Relaxed structures: F-43m ZnS(110) on Fm-3m NaI(110)

3 cells of ZnS(110) on 2 of NaI(110), with [1-1-2] along [001]; the film is strained by −3.0% and −3.0% in the plane and +2.5% along its normal. The learned potential PET-MAD placed the film on the substrate, for up to three pairs of terminations. DFT then relaxed up to 6 Å on each side of the interface, with the rest of the substrate held and the rest of the film rigid, and the same atoms of each slab alone.

The interface (16 I, 16 Na, 30 S and 30 Zn atoms), relaxed in r2SCAN+rVV10:
92
Lattice="0 6.3809 0 -9.0239 0 0 0 0 50.4" pbc="T T F"
I -6.766 0.002 7.215
I -2.254 0.002 7.215
Na -6.771 3.196 7.475
Na -2.259 3.196 7.475
Na -9.019 0.003 9.406
Na -4.507 0.003 9.406
I -4.513 3.192 9.537
I -0.001 3.192 9.537
I -6.768 0 11.758
I -2.256 0 11.758
Na -6.768 3.19 11.758
Na -2.256 3.19 11.758
Na -4.512 0 14.014
Na 0 0 14.014
I -4.512 3.19 14.014
I 0 3.19 14.014
I -6.768 0 16.27
I -2.256 0 16.27
Na -6.768 3.19 16.27
Na -2.256 3.19 16.27
Na -8.954 0.055 18.502
I -4.574 3.143 18.547
I -8.973 3.235 18.516
Na -4.56 6.324 18.489
I -2.244 0.004 20.55
Na -2.287 3.238 20.663
I -6.733 6.364 20.851
Na -6.743 3.201 20.984
Na -4.298 0.622 22.776
I -0.222 2.587 22.822
Na -0.161 5.83 22.904
I -4.171 3.823 23.15
S -3.959 0.699 25.447
S -0.959 5.124 25.437
S -6.879 2.964 25.476
Zn -3.223 4.932 25.615
Zn -0.087 3.053 25.681
Zn -6.088 0.983 26.056
Zn -3.244 1.695 27.414
S -0.961 1.839 27.43
Zn -0.314 6.021 27.44
Zn -6.262 3.851 27.48
S -3.968 3.874 27.493
S -7.031 6.015 27.564
S -3.965 0.724 29.406
Zn -0.266 2.81 29.422
S -6.994 2.854 29.439
Zn -3.258 4.922 29.43
S -0.97 4.996 29.415
Zn -6.257 0.689 29.471
Zn -3.263 1.741 31.375
S -0.974 1.787 31.376
Zn -6.271 3.868 31.375
S -3.982 3.914 31.376
S -6.99 6.041 31.376
Zn -0.255 5.995 31.375
Zn -6.271 0.677 33.322
S -3.982 0.724 33.322
Zn -0.255 2.804 33.322
S -6.99 2.85 33.322
Zn -3.263 4.931 33.322
S -0.974 4.978 33.322
Zn -3.263 1.741 35.269
S -0.974 1.787 35.269
Zn -6.271 3.868 35.269
S -3.982 3.914 35.269
S -6.99 6.041 35.269
Zn -0.255 5.995 35.269
Zn -6.271 0.677 37.215
S -3.982 0.724 37.216
Zn -0.255 2.804 37.215
S -6.99 2.85 37.216
Zn -3.263 4.931 37.215
S -0.974 4.978 37.216
Zn -3.253 1.754 39.127
Zn -6.261 3.881 39.127
Zn -0.245 6.008 39.127
S -0.96 1.806 39.186
S -3.968 3.933 39.186
S -6.976 6.06 39.186
S -3.986 0.721 41.066
S -6.994 2.848 41.066
S -0.978 4.975 41.066
Zn -6.281 0.666 41.199
Zn -0.265 2.793 41.199
Zn -3.273 4.92 41.199
Zn -3.045 2.055 42.616
Zn -6.053 4.182 42.616
Zn -0.037 6.309 42.616
S -0.91 1.883 43.211
S -3.918 4.01 43.211
S -6.926 6.137 43.211

The strained slab of F-43m ZnS(110) alone (30 S and 30 Zn atoms), relaxed in r2SCAN+rVV10:
60
Lattice="0 6.3809 0 -9.0239 0 0 0 0 32" pbc="T T F"
S -3.912 0.825 7.082
S -6.919 2.953 7.083
S -0.903 5.079 7.084
Zn -6.047 0.999 7.679
Zn -0.03 3.125 7.679
Zn -3.038 5.252 7.678
Zn -3.267 1.735 9.096
Zn -6.275 3.862 9.097
Zn -0.258 5.989 9.097
S -0.971 1.791 9.232
S -3.979 3.918 9.231
S -6.986 6.045 9.231
S -3.962 0.748 11.112
S -6.97 2.875 11.113
S -0.954 5.002 11.113
Zn -6.255 0.696 11.169
Zn -0.239 2.823 11.169
Zn -3.246 4.95 11.168
Zn -3.258 1.745 13.082
S -0.969 1.791 13.082
Zn -6.266 3.872 13.082
S -3.977 3.918 13.082
S -6.985 6.045 13.082
Zn -0.25 5.999 13.082
Zn -6.266 0.682 15.029
S -3.977 0.728 15.029
Zn -0.25 2.809 15.029
S -6.985 2.855 15.029
Zn -3.258 4.936 15.029
S -0.969 4.982 15.029
Zn -3.258 1.745 16.976
S -0.969 1.791 16.976
Zn -6.266 3.872 16.976
S -3.977 3.918 16.976
S -6.985 6.045 16.976
Zn -0.25 5.999 16.976
Zn -6.266 0.682 18.922
S -3.977 0.728 18.923
Zn -0.25 2.809 18.922
S -6.985 2.855 18.923
Zn -3.258 4.936 18.922
S -0.969 4.982 18.923
Zn -3.247 1.758 20.834
Zn -6.255 3.885 20.834
Zn -0.239 6.012 20.834
S -0.954 1.81 20.893
S -3.962 3.937 20.893
S -6.97 6.064 20.893
S -3.98 0.725 22.773
S -6.988 2.852 22.773
S -0.972 4.979 22.773
Zn -6.276 0.67 22.906
Zn -0.26 2.797 22.906
Zn -3.268 4.924 22.906
Zn -3.04 2.059 24.323
Zn -6.048 4.186 24.323
Zn -0.032 6.313 24.323
S -0.904 1.887 24.918
S -3.912 4.014 24.918
S -6.92 6.141 24.918
